Relaxed point defects in TlSbP2S6 (P21)

Each is one defect in a periodic cell, named by the atoms that it adds and removes. Nearby atoms may have rearranged, and its site needn't be the most stable one. Unless it was free, the lattice is the bulk crystal's, which may come from another functional.

One S vacancy (P12S35Sb6Tl6, charge -2), loosely relaxed in r2SCAN+rVV10:
59
Lattice="6.5916 7.6665 0.0475 6.3327 0 9.6407 6.8505 -7.6665 -9.5458" pbc="T T T"
P 8.631 -3.811 -7.703
S 6.082 -6.025 -7.374
S 10.424 -3.349 -6.719
P 7.678 -5.289 -6.309
S 9.154 -6.802 -6.233
S 12.306 -0.614 -5.007
Sb 11.248 1.705 -4.861
Sb 10.602 -5.631 -4.572
Sb 8.985 -3.064 -4.578
S 3.899 -3.005 -3.102
P 5.385 -1.617 -3.094
P 12.183 -1.364 -3.084
S 10.888 -2.953 -2.928
S 9.711 0.793 -2.883
S 16.147 0.68 -2.629
S 7.05 -2.356 -2.281
S 13.891 -2.038 -2.307
S 12.822 1.708 -2.198
S 6.091 1.466 -2.126
S 12.7 -6.193 -1.941
P 11.411 0.323 -1.86
P 4.685 0.052 -1.783
P 17.897 0.07 -1.701
Tl 12.005 -3.75 0.006
S 4.423 -0.605 0.044
S 11.15 -0.368 -0.034
Tl 5.312 3.843 0.02
Tl 11.947 3.821 -0.001
S 15.284 -4.502 0.11
S 8.808 -4.372 0.107
S 17.551 -0.712 0.095
Tl 1.177 0.039 0.116
Tl 7.944 0.054 0.068
S 8.804 3.257 0.053
Tl 14.459 0.039 0.179
P 8.515 -3.704 1.926
P 8.567 3.89 1.899
S 7.099 -2.295 2.223
S 13.689 -2.285 2.185
S 6.168 1.531 2.317
S 7.148 5.274 2.271
S 12.605 1.632 2.477
S 10.263 4.476 2.915
S 10.139 -3.103 3.019
P 7.824 2.201 3.146
S 9.285 0.753 3.158
P 14.324 2.286 3.24
S 15.684 0.759 3.267
S 5.356 -0.779 4.645
Sb 8.359 -2.113 4.741
S 12.037 -0.7 4.712
Sb 8.691 5.398 4.742
S 7.626 3.066 5.028
Sb 10.972 1.594 5.052
S 14.084 3.167 5.098
P 11.759 6.093 6.508
S 10.34 4.586 6.626
S 9.337 0.651 6.818
S 13.472 5.434 7.348

One S vacancy (P12S35Sb6Tl6, charge -4, atomic moments summing to 1 μB), relaxed in r2SCAN+rVV10:
59
Lattice="6.5916 7.6665 0.0475 6.3327 0 9.6407 6.8505 -7.6665 -9.5458" pbc="T T T"
P 8.596 -3.851 -7.585
S 6.079 -6.051 -7.387
S 10.412 -3.337 -6.71
S 9.187 -6.807 -6.305
P 7.645 -5.36 -6.179
S 12.342 -0.631 -4.968
Sb 11.343 1.727 -4.978
Sb 8.925 -2.449 -4.686
Sb 10.483 -5.558 -4.563
S 4 -3.023 -3.065
P 5.405 -1.599 -3.088
P 12.136 -1.379 -3.039
S 10.712 -2.867 -2.938
S 9.736 0.911 -2.866
S 16.158 0.563 -2.65
S 7.146 -2.2 -2.302
S 13.793 -2.108 -2.231
S 6.006 1.526 -2.116
S 12.879 1.692 -2.15
S 12.663 -6.199 -1.865
P 11.411 0.36 -1.863
P 4.668 0.056 -1.798
P 17.905 0.022 -1.697
Tl 7.953 0.114 -0.06
Tl 11.948 3.885 -0.095
Tl 11.982 -3.671 0.006
S 4.381 -0.609 0.028
S 11.119 -0.344 -0.033
S 8.798 -4.373 0.064
S 17.531 -0.804 0.079
S 8.875 3.19 0.087
Tl 5.271 3.774 0.109
S 15.207 -4.533 0.209
Tl 1.145 -0.02 0.18
Tl 14.432 0.026 0.152
P 8.596 -3.711 1.9
P 8.538 3.803 1.942
S 7.179 -2.266 2.186
S 7.115 5.187 2.226
S 13.676 -2.29 2.279
S 6.158 1.422 2.25
S 12.623 1.663 2.399
S 10.257 4.43 2.916
S 10.214 -3.138 2.955
S 9.296 0.636 3.056
P 7.787 2.08 3.164
P 14.311 2.324 3.204
S 15.681 0.805 3.251
Sb 8.173 -2.04 4.655
S 5.683 -0.894 4.714
S 12.005 -0.64 4.733
Sb 8.953 5.672 4.754
Sb 10.73 1.602 4.989
S 7.691 2.763 5.027
S 14.039 3.196 5.058
S 10.386 4.605 6.583
P 11.894 6.029 6.596
S 9.274 0.6 6.83
S 13.548 5.337 7.487

One S vacancy (P12S35Sb6Tl6, charge +1, atomic moments summing to 0.6 μB), loosely relaxed in r2SCAN+rVV10:
59
Lattice="6.5916 7.6665 0.0475 6.3327 0 9.6407 6.8505 -7.6665 -9.5458" pbc="T T T"
P 8.713 -3.672 -7.696
S 6.287 -6.017 -7.16
S 10.286 -2.891 -6.686
S 9.442 -6.797 -6.412
P 8.01 -5.343 -6.402
S 12.253 -0.693 -4.919
Sb 11.274 -6.018 -4.563
S 7.716 -4.454 -4.558
Sb 11.181 1.617 -4.601
Sb 8.796 -2.133 -4.523
S 4.004 -3.062 -3.09
P 5.418 -1.602 -3.123
P 12.045 -1.559 -3.056
S 10.606 -3.062 -3.037
S 9.561 0.575 -2.842
S 16.192 0.678 -2.768
S 7.148 -2.253 -2.291
S 13.716 -2.269 -2.266
S 6.086 1.484 -2.184
S 12.681 -6.166 -2.122
S 12.615 1.508 -2.096
P 4.685 0.068 -1.831
P 11.246 0.062 -1.758
P 17.86 0.085 -1.718
Tl 11.922 -3.881 0.037
S 4.422 -0.581 0.002
Tl 5.312 3.885 -0.019
Tl 11.879 3.86 0.046
S 8.77 -4.403 0.052
S 15.309 -4.313 0.104
S 10.992 -0.634 0.054
S 17.615 -0.565 0.117
Tl 1.244 0.038 0.109
Tl 14.443 0.109 0.135
S 8.746 3.276 0.056
Tl 7.828 0.079 0.168
P 8.529 -3.751 1.893
P 8.512 3.916 1.895
S 7.121 -2.348 2.267
S 7.114 5.328 2.27
S 6.039 1.622 2.445
S 12.648 1.603 2.459
S 10.205 -3.161 2.937
S 10.203 4.493 2.932
S 9.239 0.78 3.127
S 15.804 0.748 3.169
P 7.798 2.229 3.178
P 14.387 2.228 3.209
S 5.347 -0.702 4.628
Sb 8.548 -2.206 4.681
S 12.027 -0.751 4.651
Sb 8.593 5.458 4.68
Sb 11.013 1.608 5.027
S 7.63 3.109 5.045
S 14.221 3.087 5.085
P 11.745 6.074 6.548
S 10.325 4.606 6.567
S 9.35 0.631 6.745
S 13.468 5.434 7.317

One S vacancy (P12S35Sb6Tl6, charge -1, atomic moments summing to 0.5 μB), loosely relaxed in r2SCAN+rVV10:
59
Lattice="6.5916 7.6665 0.0475 6.3327 0 9.6407 6.8505 -7.6665 -9.5458" pbc="T T T"
P 8.708 -3.862 -7.533
S 6.278 -6.053 -7.105
S 10.461 -3.251 -6.591
S 9.467 -6.896 -6.456
P 7.975 -5.415 -6.103
S 12.268 -0.702 -4.935
Sb 8.936 -2.178 -4.831
Sb 11.295 1.651 -4.76
Sb 11.193 -6.08 -4.722
S 3.934 -3.027 -3.084
P 5.385 -1.587 -3.078
P 12.038 -1.551 -3.053
S 10.617 -3.021 -2.995
S 9.642 0.72 -2.826
S 16.176 0.696 -2.816
S 7.06 -2.306 -2.302
S 13.767 -2.205 -2.292
S 12.756 1.548 -2.154
S 12.688 -6.163 -2.103
S 6.037 1.505 -2.123
P 4.642 0.074 -1.788
P 17.85 0.132 -1.751
P 11.326 0.166 -1.817
Tl 12.017 -3.788 0.044
S 4.369 -0.595 0.032
S 11.082 -0.51 0.023
Tl 7.913 0.018 0.047
Tl 11.941 3.834 -0.012
Tl 5.228 3.908 -0.01
S 8.782 -4.358 0.069
S 17.566 -0.557 0.074
Tl 1.175 0.114 0.142
S 8.743 3.263 0.051
S 15.298 -4.488 0.243
Tl 14.394 0.003 0.167
P 8.51 -3.696 1.891
P 8.506 3.911 1.883
S 7.1 -2.294 2.229
S 7.094 5.309 2.262
S 13.709 -2.354 2.358
S 6.066 1.576 2.398
S 12.64 1.627 2.47
S 10.183 4.511 2.921
S 10.176 -3.114 2.959
S 9.24 0.788 3.148
S 15.81 0.832 3.153
P 7.791 2.231 3.172
P 14.37 2.285 3.21
S 5.374 -0.75 4.62
Sb 8.528 -2.18 4.723
S 11.972 -0.677 4.708
Sb 8.541 5.487 4.665
S 7.588 3.111 5.03
Sb 10.961 1.637 5.064
S 14.159 3.134 5.085
S 10.282 4.644 6.578
P 11.726 6.09 6.552
S 9.307 0.666 6.79
S 13.441 5.434 7.332

One S vacancy (P12S35Sb6Tl6, charge -3, atomic moments summing to 0.5 μB), loosely relaxed in r2SCAN+rVV10:
59
Lattice="6.5916 7.6665 0.0475 6.3327 0 9.6407 6.8505 -7.6665 -9.5458" pbc="T T T"
P 8.638 -3.864 -7.733
S 6.125 -6.145 -7.343
S 10.489 -3.439 -6.967
S 9.262 -6.78 -6.276
P 7.707 -5.336 -6.269
S 12.177 -0.786 -4.943
Sb 11.311 1.628 -4.914
Sb 10.67 -5.459 -4.669
Sb 9.068 -2.985 -4.498
S 3.924 -3 -3.084
P 5.376 -1.599 -3.046
P 12.097 -1.452 -2.975
S 9.731 0.832 -2.851
S 16.196 0.761 -2.718
S 10.685 -2.878 -2.534
S 13.859 -2.102 -2.287
S 7.045 -2.26 -2.198
S 12.876 1.674 -2.238
S 6.064 1.497 -2.113
S 12.744 -6.181 -1.941
P 4.659 0.082 -1.779
P 17.914 0.109 -1.774
P 11.43 0.343 -1.844
Tl 11.968 3.82 -0.056
S 15.15 -4.552 0.043
S 17.528 -0.711 0.005
S 4.389 -0.57 0.049
S 11.173 -0.266 0.018
Tl 7.984 0.054 0.015
S 8.822 3.273 0.05
Tl 5.208 3.851 -0.014
S 8.807 -4.425 0.115
Tl 12.015 -3.774 0.105
Tl 1.168 0.024 0.1
Tl 14.464 0.016 0.166
P 8.563 -3.734 1.933
P 8.554 3.905 1.888
S 7.145 -2.313 2.208
S 13.715 -2.324 2.222
S 7.106 5.265 2.244
S 6.187 1.51 2.276
S 12.606 1.655 2.485
S 10.223 4.528 2.921
S 10.17 -3.137 3.023
P 7.817 2.205 3.128
S 9.281 0.759 3.174
S 15.663 0.736 3.284
P 14.328 2.285 3.254
S 5.53 -0.836 4.613
Sb 8.259 -2.092 4.733
S 12.038 -0.677 4.747
Sb 8.592 5.435 4.734
S 7.59 3.08 5.006
Sb 10.979 1.61 5.053
S 14.09 3.162 5.112
P 11.795 6.1 6.48
S 10.326 4.636 6.572
S 9.32 0.687 6.807
S 13.481 5.406 7.353

One interstitial Tl atom (P12S36Sb6Tl7, charge +1), loosely relaxed in r2SCAN+rVV10:
61
Lattice="6.5916 7.6665 0.0475 6.3327 0 9.6407 6.8505 -7.6665 -9.5458" pbc="T T T"
P 8.772 -3.927 -7.566
S 6.283 -6.139 -7.072
S 10.43 -3.287 -6.549
S 9.46 -6.956 -6.262
P 7.99 -5.528 -6.263
S 12.013 -0.763 -4.963
Sb 8.748 -2.247 -4.845
Sb 11.099 1.606 -4.587
Sb 11.285 -5.992 -4.511
S 7.754 -4.574 -4.45
S 4.01 -3.005 -3.058
P 11.83 -1.644 -3.104
P 5.429 -1.54 -3.091
S 10.387 -3.076 -2.967
S 9.494 0.639 -2.783
S 16.313 0.77 -2.568
S 13.538 -2.419 -2.457
S 7.154 -2.198 -2.331
S 12.861 -6.086 -2.188
S 12.593 1.447 -2.192
S 6.097 1.545 -2.157
P 11.189 0.036 -1.794
P 4.731 0.105 -1.767
P 18.073 0.207 -1.659
Tl 15.581 -1.868 -0.453
S 11.005 -0.644 0.045
Tl 5.482 3.793 -0.014
Tl 11.936 4.003 -0.006
S 8.725 -4.252 0.103
Tl 11.89 -3.925 0.055
S 4.568 -0.561 0.076
Tl 1.414 -0.12 0.116
Tl 7.867 0.061 0.138
S 8.784 3.349 0.07
S 18.013 -0.366 0.226
S 15.437 -4.736 0.292
Tl 13.927 0.659 0.383
P 8.554 3.934 1.926
P 8.494 -3.629 1.956
S 13.728 -2.454 2.249
S 7.106 -2.22 2.33
S 7.09 5.291 2.349
S 6.099 1.612 2.456
S 12.504 1.869 2.622
S 10.202 -3.101 2.969
S 10.207 4.606 2.953
S 9.31 0.782 3.124
S 15.686 0.835 3.151
P 7.86 2.217 3.174
P 14.334 2.363 3.282
S 5.392 -0.679 4.68
S 11.954 -0.634 4.701
Sb 8.5 5.506 4.651
Sb 8.596 -2.116 4.757
S 7.759 3.065 5.048
Sb 10.9 1.684 5.104
S 14.25 3.187 5.163
P 11.812 6.141 6.607
S 10.343 4.718 6.652
S 9.337 0.657 6.9
S 13.528 5.441 7.343

One interstitial Tl atom (P12S36Sb6Tl7, charge +3), loosely relaxed in r2SCAN+rVV10:
61
Lattice="6.5916 7.6665 0.0475 6.3327 0 9.6407 6.8505 -7.6665 -9.5458" pbc="T T T"
P 8.738 -3.725 -7.631
S 6.295 -6.011 -7.104
S 10.441 -3.171 -6.619
S 9.46 -6.863 -6.369
P 8.047 -5.379 -6.312
Sb 8.82 -2.165 -4.865
S 12.101 -0.677 -4.874
Sb 11.226 -5.979 -4.599
S 7.783 -4.509 -4.482
Sb 11.101 1.643 -4.431
S 10.533 -3.05 -2.987
P 11.94 -1.574 -3.014
P 5.435 -1.448 -3.037
S 3.933 -2.856 -2.924
S 9.522 0.669 -2.722
S 16.202 0.774 -2.69
S 13.689 -2.194 -2.259
S 7.149 -2.146 -2.303
S 12.618 1.507 -2.099
S 6.209 1.643 -2.142
S 12.742 -6.169 -2.048
P 4.771 0.312 -1.834
P 11.229 0.084 -1.702
P 17.866 0.148 -1.678
Tl 2.329 -1.612 -0.926
S 8.764 -4.373 0.031
Tl 11.897 -3.671 -0.002
S 4.541 -0.395 0.046
Tl 12.086 3.827 -0.026
S 11.004 -0.557 0.137
Tl 7.902 0.052 0.136
S 8.773 3.498 0.124
Tl 5.212 3.831 0.07
S 15.276 -4.472 0.182
S 17.654 -0.548 0.158
Tl 14.433 0.049 0.186
Tl 0.771 0.547 0.342
P 8.544 -3.753 1.869
P 8.464 4.088 2.029
S 7.14 -2.308 2.26
S 13.688 -2.305 2.337
S 7.006 5.427 2.319
S 6.051 1.627 2.467
S 12.603 1.69 2.518
S 10.21 -3.102 2.919
S 10.135 4.661 3.037
S 9.255 0.896 3.14
S 15.8 0.789 3.2
P 7.768 2.318 3.217
P 14.398 2.26 3.23
Sb 8.503 -2.117 4.497
S 5.359 -0.678 4.664
S 11.943 -0.65 4.702
Sb 8.41 5.566 4.827
Sb 11.03 1.733 4.895
S 7.54 3.158 5.081
S 14.276 3.165 5.078
S 10.162 4.697 6.635
P 11.601 6.125 6.552
S 9.375 0.86 6.88
S 13.23 5.146 7.256

One interstitial Tl atom (P12S36Sb6Tl7, charge -1), relaxed in r2SCAN+rVV10:
61
Lattice="6.5916 7.6665 0.0475 6.3327 0 9.6407 6.8505 -7.6665 -9.5458" pbc="T T T"
P 8.639 -3.782 -7.957
S 10.496 -3.224 -7.335
S 6.343 -6.232 -7.116
P 8.089 -5.449 -6.527
Sb 10.064 -3.254 -4.771
Tl 8.146 -0.796 -4.831
Sb 11.339 -6.008 -4.702
S 7.833 -4.513 -4.727
S 12.081 -0.759 -4.695
Sb 11.407 1.737 -4.52
S 3.769 -3.068 -3.055
P 5.195 -1.637 -3.076
S 16.219 0.69 -2.938
P 12.011 -1.418 -2.687
S 9.719 1.033 -2.688
S 6.93 -2.252 -2.356
S 6.118 1.39 -2.317
S 12.699 -6.256 -2.178
S 13.814 -2.08 -2.162
S 12.848 1.72 -2.172
S 10.523 -2.658 -2.136
P 17.853 0.019 -1.867
P 4.602 0.111 -1.848
P 11.387 0.428 -1.631
Tl 5.323 3.732 -0.191
S 15.087 -4.605 -0.109
S 8.591 -4.321 -0.001
S 17.539 -0.628 -0.031
S 4.404 -0.47 0.01
Tl 1.185 -0.068 0.022
Tl 7.892 0.063 0.05
S 8.674 3.357 0.062
Tl 11.834 3.872 0.052
Tl 11.873 -4.199 0.154
S 11.088 -0.016 0.24
Tl 14.498 0.068 0.224
P 8.432 -3.623 1.82
P 8.413 4.002 1.901
S 13.594 -2.373 2.029
S 7.037 -2.22 2.186
S 6.066 1.59 2.302
S 6.996 5.383 2.264
S 12.704 1.567 2.545
S 10.108 -3.001 2.837
S 10.103 4.561 2.928
S 2.739 0.834 3.012
S 16.011 1.101 3.042
S 9.174 0.874 3.144
P 7.72 2.304 3.137
P 14.407 2.37 3.187
S 5.349 -1.068 4.541
Sb 8.443 -2.089 4.642
S 11.497 -0.795 4.648
Sb 8.528 5.505 4.779
Sb 10.923 1.694 5.025
S 7.456 3.155 5.018
S 14.125 3.212 5.04
P 11.718 5.959 6.462
S 10.199 4.556 6.604
S 9.272 0.827 6.822
S 13.413 5.339 7.324

One interstitial Tl atom (P12S36Sb6Tl7, charge -3), relaxed in r2SCAN+rVV10:
61
Lattice="6.5916 7.6665 0.0475 6.3327 0 9.6407 6.8505 -7.6665 -9.5458" pbc="T T T"
P 8.47 -3.253 -7.783
S 6.193 -5.775 -7.307
S 10.223 -2.73 -6.81
P 8.06 -5.117 -6.646
S 12.253 -0.572 -5.097
Sb 8.683 -1.964 -4.857
Sb 11.315 1.848 -4.936
S 7.645 -4.265 -4.767
Sb 10.843 -6.137 -4.664
S 10.535 -2.886 -3.223
P 11.981 -1.439 -3.234
S 4.04 -3.186 -2.987
P 5.411 -1.748 -3.035
S 9.611 0.88 -2.915
S 16.226 0.799 -2.517
S 13.621 -2.158 -2.405
S 7.203 -2.275 -2.296
S 12.792 1.581 -2.318
P 11.301 0.268 -1.983
S 5.952 1.392 -1.916
S 12.8 -6.062 -1.744
P 4.657 -0.142 -1.73
P 17.987 0.204 -1.628
Tl 11.769 -3.589 -0.063
S 11.104 -0.36 -0.118
Tl 11.976 3.629 -0.074
Tl 5.351 4.147 -0.082
S 15.09 -3.742 -0.041
S 4.374 -0.989 0.04
Tl 7.986 -0.071 -0.019
Tl 14.402 0.038 0.009
S 8.659 -4.403 0.055
S 8.803 3.087 0.1
S 17.607 -0.593 0.18
Tl 0.899 -0.02 0.365
Tl 3.627 1.684 1.198
P 8.588 -3.775 1.922
P 8.59 3.636 1.972
S 7.193 -2.315 2.291
S 13.433 -1.861 2.269
S 6.27 1.218 2.412
S 7.144 5.023 2.384
S 12.632 1.554 2.493
S 10.293 -3.282 2.837
S 10.3 4.25 2.941
S 9.42 0.543 3.143
S 15.809 0.838 3.135
P 14.331 2.26 3.231
P 7.91 1.944 3.256
S 2.686 -0.039 3.496
Sb 8.718 5.473 4.612
Sb 8.218 -2.112 4.683
S 11.965 -0.74 4.809
S 5.958 -0.784 4.86
Sb 10.787 1.53 5.13
S 7.786 2.675 5.106
S 14.082 3.104 5.09
S 10.514 4.748 6.635
P 11.988 6.159 6.715
S 9.284 0.461 6.916
S 13.577 5.463 7.729

One interstitial Tl atom (P12S36Sb6Tl7, charge +2, atomic moments summing to 0.7 μB), loosely relaxed in r2SCAN+rVV10:
61
Lattice="6.5916 7.6665 0.0475 6.3327 0 9.6407 6.8505 -7.6665 -9.5458" pbc="T T T"
P 8.784 -3.822 -7.566
S 6.308 -6.136 -7.106
S 10.44 -3.219 -6.539
S 9.495 -6.914 -6.33
P 8.016 -5.489 -6.317
S 12.102 -0.751 -4.914
Sb 8.729 -2.219 -4.8
Sb 11.283 -6.001 -4.573
Sb 11.15 1.613 -4.581
S 7.767 -4.572 -4.487
S 4 -3.027 -3.062
P 5.417 -1.562 -3.09
P 11.853 -1.631 -3.063
S 10.399 -3.054 -2.957
S 9.549 0.656 -2.767
S 16.265 0.77 -2.611
S 13.523 -2.515 -2.394
S 7.151 -2.208 -2.331
S 6.09 1.519 -2.159
S 12.82 -6.101 -2.122
S 12.655 1.446 -2.132
P 4.708 0.09 -1.771
P 11.232 0.057 -1.753
P 18.001 0.211 -1.679
Tl 15.546 -1.832 -0.584
Tl 5.529 3.778 -0.023
Tl 11.932 4.001 -0.007
S 8.709 -4.332 0.108
Tl 11.855 -3.921 0.099
S 4.497 -0.56 0.07
S 11.041 -0.625 0.085
Tl 1.355 -0.054 0.097
S 8.801 3.316 0.075
S 15.45 -4.548 0.236
S 17.851 -0.415 0.213
Tl 7.865 0.055 0.154
Tl 13.971 0.635 0.401
P 8.563 3.914 1.924
P 8.493 -3.664 1.954
S 13.716 -2.391 2.249
S 7.108 -2.251 2.314
S 7.126 5.308 2.329
S 6.08 1.613 2.478
S 12.562 1.786 2.576
S 10.203 -3.12 2.959
S 10.224 4.568 2.968
S 9.293 0.773 3.132
S 15.732 0.816 3.192
P 7.852 2.214 3.19
P 14.361 2.332 3.295
Sb 8.514 5.495 4.613
Sb 8.598 -2.134 4.736
S 5.377 -0.697 4.691
S 11.942 -0.655 4.7
Sb 10.913 1.666 5.105
S 7.725 3.081 5.054
S 14.219 3.176 5.159
P 11.797 6.139 6.627
S 10.322 4.715 6.694
S 9.335 0.66 6.862
S 13.515 5.458 7.366

One interstitial Tl atom (P12S36Sb6Tl7, charge -2, atomic moments summing to 0.5 μB), loosely relaxed in r2SCAN+rVV10:
61
Lattice="6.5916 7.6665 0.0475 6.3327 0 9.6407 6.8505 -7.6665 -9.5458" pbc="T T T"
P 8.647 -3.798 -7.925
S 10.566 -3.334 -7.439
S 6.249 -6.174 -7.207
S 9.478 -6.869 -6.538
P 7.993 -5.454 -6.514
Sb 10.33 -3.275 -4.898
Sb 11.266 -6.06 -4.743
S 7.644 -4.651 -4.676
S 12.08 -0.637 -4.708
Tl 8.394 -0.85 -4.627
Sb 11.75 1.927 -4.454
S 3.789 -3.038 -3.092
P 5.218 -1.617 -3.088
S 16.169 0.622 -2.95
P 11.957 -1.353 -2.735
S 9.69 1.13 -2.556
S 10.436 -2.588 -2.26
S 6.913 -2.272 -2.298
S 6.117 1.399 -2.308
S 12.627 -6.245 -2.171
S 13.729 -2.082 -2.169
S 12.838 1.727 -2.053
P 17.819 -0.008 -1.879
P 4.595 0.123 -1.866
P 11.32 0.431 -1.594
Tl 5.379 3.69 -0.244
S 15.013 -4.606 -0.095
S 8.632 -4.306 -0.003
S 17.509 -0.673 -0.047
S 4.363 -0.446 -0.007
Tl 1.124 -0.031 0.026
Tl 7.975 0.065 -0.038
Tl 11.9 -3.957 0.102
S 8.696 3.351 0.087
Tl 11.833 3.928 0.058
S 11.133 -0.156 0.266
Tl 14.496 0.075 0.286
P 8.458 -3.623 1.822
P 8.402 3.987 1.924
S 13.678 -2.341 2.122
S 7.072 -2.191 2.149
S 6.087 1.539 2.291
S 6.964 5.348 2.28
S 12.634 1.661 2.502
S 10.111 -2.988 2.86
S 15.929 1.076 3.024
S 10.079 4.567 2.96
S 9.202 0.854 3.128
P 7.726 2.264 3.14
P 14.396 2.357 3.157
S 5.39 -1.203 4.539
Sb 8.349 -2.085 4.616
S 11.672 -0.761 4.646
Sb 8.476 5.469 4.815
Sb 10.955 1.686 4.977
S 7.462 3.093 5.027
S 14.102 3.217 5.019
P 11.712 5.923 6.475
S 10.175 4.536 6.636
S 9.276 0.814 6.777
S 13.419 5.336 7.349

One interstitial Sb atom (P12S36Sb7Tl6, charge +1), relaxed in r2SCAN+rVV10:
61
Lattice="6.5916 7.6665 0.0475 6.3327 0 9.6407 6.8505 -7.6665 -9.5458" pbc="T T T"
P 8.932 -3.951 -7.75
S 6.199 -5.983 -7.213
S 10.751 -3.835 -6.822
Sb 10.319 -1.28 -6.553
S 9.354 -6.999 -6.472
P 7.994 -5.483 -6.436
S 12.54 -0.505 -4.832
Sb 11.21 -6.168 -4.634
S 7.668 -4.672 -4.589
Sb 11.788 2.043 -4.623
Sb 8.789 -1.561 -4.11
S 3.814 -3.059 -3.147
S 10.677 -2.918 -3.117
P 5.292 -1.663 -2.996
P 12.155 -1.487 -3.016
S 9.538 0.599 -2.914
S 16.09 0.627 -2.846
S 12.573 -6.224 -2.192
S 13.767 -2.218 -2.16
S 6.048 1.397 -2.129
S 12.475 1.684 -2.058
S 6.828 -2.454 -2.005
P 4.573 0.047 -1.771
P 17.752 0.034 -1.794
P 11.221 0.104 -1.782
Tl 5.31 3.763 -0.126
S 8.722 -4.139 0.016
Tl 11.983 -3.764 0.034
S 17.507 -0.606 0.048
S 11.005 -0.539 0.047
Tl 1.136 -0.086 0.045
S 8.652 3.219 0.04
S 15.251 -4.634 0.05
S 4.273 -0.561 0.065
Tl 7.829 -0.016 0.095
Tl 14.455 0.358 0.092
Tl 11.741 3.885 0.209
P 8.419 -3.526 1.856
P 8.436 3.812 1.894
S 6.994 -2.155 2.24
S 14.291 -2.166 2.188
S 7.047 5.229 2.293
S 6.096 1.386 2.435
S 12.651 1.58 2.5
S 10.089 -2.914 2.909
S 15.986 1.283 2.942
S 10.142 4.407 2.913
S 9.298 0.738 3.146
P 7.789 2.114 3.192
P 14.317 2.435 3.181
S 5.215 -0.874 4.592
Sb 8.418 -2.056 4.682
Sb 8.552 5.355 4.661
S 12.029 -0.771 4.787
S 7.546 3.018 5.042
Sb 11.019 1.589 5.075
S 14.056 3.236 5.051
P 11.647 5.989 6.543
S 10.242 4.514 6.598
S 9.288 0.677 6.767
S 13.392 5.417 7.316

One interstitial Sb atom (P12S36Sb7Tl6, charge +3), loosely relaxed in r2SCAN+rVV10:
61
Lattice="6.5916 7.6665 0.0475 6.3327 0 9.6407 6.8505 -7.6665 -9.5458" pbc="T T T"
P 8.864 -3.775 -7.655
S 6.349 -6.122 -7.202
S 10.526 -3.284 -6.556
P 8.042 -5.445 -6.438
S 12.15 -0.736 -4.921
Sb 8.767 -2.226 -4.796
S 7.843 -4.608 -4.565
Sb 11.223 1.667 -4.547
S 3.986 -3.059 -3.077
P 5.413 -1.613 -3.142
P 11.861 -1.596 -3.069
S 10.433 -3.039 -2.961
S 9.606 0.708 -2.787
S 13.503 -2.576 -2.395
S 7.173 -2.257 -2.418
S 16.037 0.484 -2.378
S 6.119 1.45 -2.224
S 12.719 1.476 -2.143
S 12.633 -6.02 -1.936
P 4.707 0.041 -1.817
P 11.281 0.11 -1.751
P 17.917 0.216 -1.628
Sb 15.576 -1.67 -0.896
Tl 5.549 3.693 -0.128
S 4.518 -0.591 0.029
Tl 1.37 -0.015 -0.002
Tl 11.939 3.968 -0.024
S 15.523 -4.447 0.125
S 8.69 -4.301 0.123
S 11.045 -0.538 0.089
Tl 7.914 -0.117 0.063
S 8.813 3.209 0.062
Tl 11.814 -3.789 0.177
S 17.767 -0.673 0.205
Tl 14.042 0.617 0.498
P 8.546 3.831 1.887
P 8.473 -3.659 1.975
S 13.844 -2.314 2.2
S 7.075 -2.256 2.349
S 7.116 5.26 2.255
S 6.031 1.508 2.43
S 12.564 1.789 2.605
S 10.176 -3.093 2.979
S 2.652 0.728 3.049
S 10.163 4.479 2.999
S 9.248 0.728 3.134
S 15.758 0.852 3.228
P 7.836 2.159 3.205
P 14.363 2.343 3.332
Sb 4.511 1.721 4.484
Sb 8.37 5.464 4.504
S 11.94 -0.706 4.645
Sb 8.547 -2.125 4.731
S 5.343 -0.751 4.694
S 7.543 3.054 5.026
Sb 10.985 1.617 5.11
S 14.182 3.189 5.189
P 11.773 6.194 6.66
S 9.334 0.635 6.835
S 10.233 4.764 6.814
S 13.476 5.462 7.366

One interstitial Sb atom (P12S36Sb7Tl6, charge +5), loosely relaxed in r2SCAN+rVV10:
61
Lattice="6.5916 7.6665 0.0475 6.3327 0 9.6407 6.8505 -7.6665 -9.5458" pbc="T T T"
P 8.669 -3.535 -7.655
S 6.264 -5.985 -7.083
S 10.551 -3.209 -6.897
S 9.539 -6.685 -6.663
P 7.982 -5.242 -6.398
S 12.217 -0.742 -4.924
Sb 11.202 1.616 -4.596
S 7.882 -4.583 -4.478
Sb 11.216 -6.003 -4.22
Sb 8.658 -1.997 -4.224
P 12.034 -1.573 -3.055
P 5.349 -1.519 -2.995
S 10.575 -3.054 -2.92
S 3.942 -2.924 -2.895
S 9.562 0.507 -2.827
S 16.047 0.529 -2.748
S 13.745 -2.303 -2.297
S 7.129 -2.224 -2.198
S 6.217 1.614 -2.163
S 12.586 1.537 -2.118
S 12.443 -6.265 -1.952
P 4.705 0.315 -1.835
P 11.283 0.054 -1.739
P 17.683 -0.12 -1.647
Tl 6.003 4.058 -0.407
S 15.259 -4.443 0.144
S 8.753 -4.337 0.056
Tl 11.831 -3.724 0.112
S 17.478 -0.986 0.106
S 11.081 -0.603 0.1
S 4.363 -0.151 0.116
Tl 8.048 -0.082 0.141
S 8.698 3.2 0.07
Tl 11.913 3.706 0.147
Tl 1.013 0.02 0.235
Tl 14.371 0.159 0.188
Sb 4.195 2.363 1.238
P 8.543 -3.753 1.912
P 8.449 3.902 1.92
S 6.889 5.162 2.144
S 13.673 -2.139 2.22
S 7.12 -2.355 2.335
S 6.221 1.217 2.511
S 12.686 1.597 2.539
S 10.237 -3.121 2.942
S 10.084 4.572 2.912
S 15.864 0.736 3.172
S 9.328 0.797 3.161
P 7.866 2.203 3.235
P 14.466 2.215 3.251
Sb 8.568 -2.191 4.573
S 5.358 -0.665 4.696
S 12.045 -0.699 4.787
Sb 11.14 1.714 4.936
Sb 8.446 5.397 4.889
S 7.476 3.039 5.073
S 14.344 3.087 5.122
S 10.283 4.488 6.5
P 11.643 6.016 6.506
S 9.396 0.871 6.77
S 13.413 5.429 7.307
